Relaxed structures: Cmcm HfGe2(010) on Fm-3m SrO(100)

1 cell of HfGe2(010) on 1 of SrO(100), with [100] along [011]; the film is strained by −2.5% and −3.7% in the plane and +3.1% along its normal. The learned potential PET-MAD placed the film on the substrate, for up to three pairs of terminations. DFT then relaxed up to 6 Å on each side of the interface, with the rest of the substrate held and the rest of the film rigid, and the same atoms of each slab alone.

The interface (8 Ge, 4 Hf, 7 O and 7 Sr atoms), relaxed in r2SCAN+rVV10:
26
Lattice="3.6408 0 0 0 3.6408 0 0 0 44.8" pbc="T T F"
Sr 3.64 0 7.033
O 1.819 1.816 7.103
O 3.639 0.001 9.584
Sr 1.821 1.822 9.583
Sr 0 0 12.164
O 1.82 1.82 12.164
O 0 0 14.738
Sr 1.82 1.82 14.738
Sr 0 0 17.313
O 1.82 1.82 17.313
O 0.002 0 19.864
Sr 1.823 1.82 19.874
Sr 0.005 0.001 22.395
O 1.825 1.821 22.566
Hf 1.827 1.821 24.779
Ge 0.006 0.001 25.306
Ge 0.009 1.821 27.174
Hf 1.83 0.001 27.98
Ge 0.01 0.001 30.173
Ge 1.829 1.821 30.174
Hf 0.008 1.821 32.359
Ge 1.829 0.001 33.144
Ge 1.827 1.818 34.991
Hf 0.007 3.639 35.496
Ge 1.824 0.005 37.795
Ge 0.005 1.828 37.816

The strained slab of Cmcm HfGe2(010) alone (8 Ge and 4 Hf atoms), relaxed in r2SCAN+rVV10:
12
Lattice="3.6408 0 0 0 3.6408 0 0 0 25.92" pbc="T T F"
Ge 0.016 0.006 6.222
Hf 1.836 1.826 6.496
Ge 0.015 1.821 8.558
Hf 1.836 0.001 9.473
Ge 0.016 0.001 11.653
Ge 1.835 1.821 11.654
Hf 0.014 1.821 13.839
Ge 1.835 0.001 14.625
Ge 1.833 1.818 16.471
Hf 0.013 3.639 16.977
Ge 1.83 0.005 19.276
Ge 0.011 1.828 19.296

The interface (8 Ge, 4 Hf, 7 O and 7 Sr atoms), relaxed in r2SCAN+rVV10:
26
Lattice="3.6408 0 0 0 3.6408 0 0 0 44.8" pbc="T T F"
Sr 3.64 0 6.769
O 1.819 1.816 6.84
O 3.639 0.001 9.32
Sr 1.821 1.822 9.319
Sr 0 0 11.9
O 1.82 1.82 11.9
O 0 0 14.475
Sr 1.82 1.82 14.475
Sr 0 0 17.049
O 1.82 1.82 17.049
Sr 1.822 1.82 19.616
O 0.002 3.64 19.64
O 1.824 1.82 22.071
Sr 0.003 3.64 22.202
Ge 1.832 3.639 25.33
Ge 0.012 1.819 25.389
Hf 1.833 1.819 27.666
Ge 0.012 3.639 28.255
Ge 0.013 1.819 30.084
Hf 1.833 3.639 30.87
Ge 1.831 1.818 33.055
Ge 0.012 3.639 33.054
Hf 0.012 1.817 35.232
Ge 1.832 3.637 35.999
Hf 0.013 3.634 37.996
Ge 1.835 1.812 38.082

The strained slab of Cmcm HfGe2(010) alone (8 Ge and 4 Hf atoms), relaxed in r2SCAN+rVV10:
12
Lattice="3.6408 0 0 0 3.6408 0 0 0 25.92" pbc="T T F"
Ge 1.837 0.001 6.522
Ge 0.016 1.821 6.587
Hf 1.837 1.819 8.917
Ge 0.017 3.639 9.45
Ge 0.017 1.819 11.298
Hf 1.837 3.64 12.083
Ge 1.836 1.819 14.268
Ge 0.017 3.639 14.267
Hf 0.017 1.817 16.445
Ge 1.836 3.637 17.212
Hf 0.018 3.635 19.209
Ge 1.84 1.813 19.295
